Relaxed surfaces of Zr3N4 (P63/m)

Miller indices refer to the conventional cell with roughly a = 8.7 Å, c = 3.3 Å. A slab's termination, or an adsorbate's site, needn't be the most stable one. Unless it was free, the lattice is the bulk crystal's, which may come from another functional.

A (11-20) slab (24 N and 18 Zr atoms), relaxed in r2SCAN:
42
Lattice="3.2367 0 0 0 14.9929 0 0 0 27.9843" pbc="T T F"
N 0.975 9.995 7.592
Zr 2.596 11.18 8.306
N 0.987 3.367 8.838
N 2.595 7.02 8.858
Zr 0.975 8.475 8.89
N 0.974 12.333 9.302
Zr 0.986 5.339 9.408
Zr 2.604 2.592 9.902
N 2.594 9.834 9.996
N 2.593 0.385 10.396
N 2.604 4.811 10.622
Zr 0.973 14.046 10.601
Zr 0.977 10.961 11.097
N 0.996 2.575 11.76
N 2.593 12.434 11.763
Zr 2.571 4.208 12.61
Zr 2.581 1.106 12.683
N 0.972 14.722 12.846
N 0.971 10.351 13.136
Zr 0.969 12.728 13.56
N 0.963 5.029 13.681
N 2.582 2.56 14.256
Zr 2.588 9.854 14.376
N 2.589 12.231 14.801
N 2.59 7.86 15.09
Zr 0.952 3.381 15.327
Zr 0.963 6.483 15.254
N 2.614 5.015 16.177
N 0.975 10.148 16.174
Zr 2.595 11.621 16.84
N 0.985 2.778 17.315
Zr 2.592 8.536 17.335
N 0.975 7.204 17.541
N 0.976 12.748 17.941
Zr 0.985 4.997 18.035
Zr 2.604 2.25 18.529
N 2.593 10.249 18.635
Zr 2.593 14.107 19.047
N 0.977 0.569 19.079
N 2.606 4.222 19.099
Zr 0.977 11.402 19.631
N 2.593 12.587 20.345

A (11-20) slab (24 N and 18 Zr atoms), relaxed in r2SCAN with the first 16 atoms held:
42
Lattice="3.2367 0 0 0 14.9929 0 0 0 27.7039" pbc="T T F"
Zr 2.428 4.133 11.548
Zr 2.428 1.026 11.828
N 0.809 14.691 12.017
N 0.809 10.334 12.081
N 0.809 4.961 12.603
Zr 0.809 12.656 12.585
N 2.428 2.535 13.307
Zr 2.428 9.833 13.325
N 2.428 12.156 13.829
N 2.428 7.798 13.893
Zr 0.809 6.47 14.082
Zr 0.809 3.363 14.362
N 2.428 4.998 15.119
N 0.809 9.995 15.119
Zr 2.428 11.63 15.876
Zr 2.428 8.523 16.156
N 0.89 6.988 7.549
N 0.825 3.051 7.848
Zr 2.518 8.182 7.802
Zr 0.828 5.039 8.359
Zr 2.446 2.342 8.947
N 2.622 9.504 9.296
N 2.517 12.317 9.431
N 2.442 4.799 9.543
N 2.419 0.317 9.555
Zr 0.83 13.969 9.811
Zr 1.033 10.653 9.969
N 0.792 2.533 10.798
N 2.228 12.576 10.845
N 0.804 7.197 16.302
N 0.761 2.84 16.448
Zr 0.731 5.192 16.928
N 0.81 12.467 16.92
Zr 2.369 2.177 17.64
N 2.467 10.071 17.634
N 2.296 0.187 17.965
N 2.363 5.025 18.233
Zr 0.614 13.956 18.412
Zr 0.792 11.076 18.627
N 2.557 12.458 19.293
N 0.747 2.836 19.352
Zr 2.364 3.993 19.926

A (12-30) slab (32 N and 24 Zr atoms), relaxed in r2SCAN with the first 24 atoms held:
56
Lattice="3.2367 0 0 0 22.9021 0 0 0 27.7066" pbc="T T F"
Zr 2.428 4.41 11.65
N 2.428 6.785 11.706
Zr 2.428 18.38 11.844
N 0.809 22.391 11.862
N 0.809 17.112 12.281
N 2.428 2.518 12.592
Zr 0.809 1.25 13.029
N 2.428 20.142 13.011
N 0.809 12.845 13.167
Zr 0.809 15.221 13.223
N 0.809 4.908 13.381
Zr 2.428 6.656 13.815
Zr 0.809 21.154 13.891
N 2.428 0 14.326
Zr 2.428 12.589 14.483
N 2.428 14.965 14.54
Zr 2.428 3.657 14.678
N 0.809 7.668 14.695
N 0.809 2.389 15.114
N 2.428 10.698 15.426
N 2.428 5.419 15.845
Zr 0.809 9.429 15.862
N 0.809 21.024 16
Zr 0.809 0.498 16.057
N 0.809 11.413 7.855
Zr 2.428 12.683 8.326
N 2.428 20.495 8.879
Zr 0.809 19.249 8.983
N 0.809 14.065 9.098
Zr 0.809 10.083 9.394
N 2.428 8.702 9.584
N 2.428 17.336 9.635
Zr 0.809 15.958 10.103
N 2.428 11.724 10.252
N 0.809 4.944 10.39
Zr 0.809 6.981 10.448
N 0.809 19.647 10.906
Zr 2.428 21.276 10.97
Zr 0.809 13.012 11.072
N 2.428 14.683 11.468
N 0.809 13.126 16.238
Zr 2.428 14.798 16.635
Zr 0.809 6.534 16.737
N 2.428 8.162 16.8
Zr 2.428 20.829 17.259
N 2.428 22.866 17.316
N 0.809 16.086 17.455
Zr 2.428 11.852 17.603
N 0.809 10.473 18.072
N 0.809 19.107 18.123
Zr 2.428 17.727 18.313
N 2.428 13.745 18.608
Zr 2.428 8.56 18.723
N 0.809 7.315 18.827
Zr 0.809 15.127 19.381
N 2.428 16.397 19.851

A (21-30) slab (64 N and 48 Zr atoms), relaxed in r2SCAN:
112
Lattice="6.4734 0 0 0 22.9021 0 0 0 26.566" pbc="T T F"
N 0.802 19.372 8.135
N 4.038 19.371 8.134
N 0.807 2.99 8.167
N 4.044 2.99 8.167
N 0.8 9.794 8.265
N 4.036 9.794 8.265
N 2.42 6.637 8.882
N 5.657 6.637 8.882
Zr 2.423 18.458 9.003
Zr 5.66 18.458 9.003
Zr 2.422 2.015 9.072
Zr 5.659 2.014 9.073
Zr 0.806 4.816 9.085
Zr 4.043 4.816 9.085
Zr 0.801 8.013 9.21
Zr 4.038 8.013 9.209
Zr 2.417 10.793 9.197
Zr 5.654 10.792 9.197
Zr 0.801 21.265 9.235
Zr 4.038 21.264 9.234
N 2.42 22.663 9.19
N 5.657 22.663 9.19
N 2.426 4.115 10.176
N 5.662 4.116 10.176
N 2.42 19.972 10.273
N 5.656 19.971 10.273
N 0.801 11.734 10.423
N 4.037 11.735 10.423
N 2.417 9.154 10.601
N 5.653 9.154 10.601
N 0.79 17.346 10.599
N 4.027 17.345 10.599
N 0.816 1.717 10.884
N 4.054 1.716 10.884
Zr 2.412 0.097 11.57
Zr 5.648 0.098 11.57
N 0.799 21.676 11.677
N 4.036 21.676 11.68
Zr 2.395 16.594 11.835
Zr 5.631 16.594 11.835
Zr 0.797 19.602 11.807
Zr 4.034 19.602 11.808
Zr 0.795 10.025 11.876
Zr 4.032 10.025 11.876
Zr 2.426 3.128 12.016
Zr 5.663 3.129 12.017
Zr 0.808 13.08 12.074
Zr 4.045 13.081 12.073
N 2.425 14.446 12.115
N 5.661 14.446 12.115
N 2.417 18.693 12.828
N 5.654 18.692 12.828
N 2.416 11.39 12.888
N 5.655 11.389 12.889
N 0.81 3.686 13.219
N 4.046 3.686 13.219
N 2.427 1.222 13.347
N 5.664 1.222 13.347
N 0.82 9.117 13.738
N 4.057 9.117 13.738
N 0.82 16.42 13.678
N 4.055 16.42 13.677
Zr 0.811 1.78 14.55
Zr 4.047 1.779 14.549
N 0.812 13.364 14.451
N 4.049 13.364 14.451
Zr 2.429 14.73 14.492
Zr 5.666 14.729 14.493
Zr 0.842 11.215 14.731
Zr 4.079 11.216 14.731
Zr 2.441 17.785 14.69
Zr 5.678 17.785 14.69
Zr 2.439 8.208 14.759
Zr 5.676 8.207 14.758
N 2.437 6.134 14.889
N 5.674 6.134 14.886
Zr 0.824 4.81 14.996
Zr 4.062 4.81 14.996
N 2.42 3.191 15.682
N 5.656 3.191 15.682
N 2.447 10.463 15.967
N 5.684 10.464 15.967
N 0.82 18.656 15.965
N 4.057 18.656 15.965
N 2.436 16.075 16.143
N 5.673 16.075 16.143
N 0.816 7.838 16.293
N 4.054 7.838 16.293
N 0.811 0.792 16.39
N 4.048 0.792 16.39
Zr 2.436 6.544 17.331
Zr 5.672 6.546 17.332
N 0.816 5.147 17.376
N 4.054 5.147 17.376
Zr 0.82 17.017 17.369
Zr 4.056 17.017 17.369
Zr 2.436 19.796 17.356
Zr 5.673 19.796 17.357
Zr 2.43 0.091 17.481
Zr 5.667 0.091 17.481
Zr 0.815 2.893 17.494
Zr 4.051 2.893 17.493
Zr 0.813 9.351 17.563
Zr 4.05 9.351 17.563
N 0.817 21.173 17.684
N 4.053 21.172 17.684
N 2.437 18.016 18.301
N 5.674 18.016 18.301
N 2.43 1.918 18.399
N 5.666 1.918 18.399
N 2.435 8.438 18.431
N 5.672 8.439 18.433
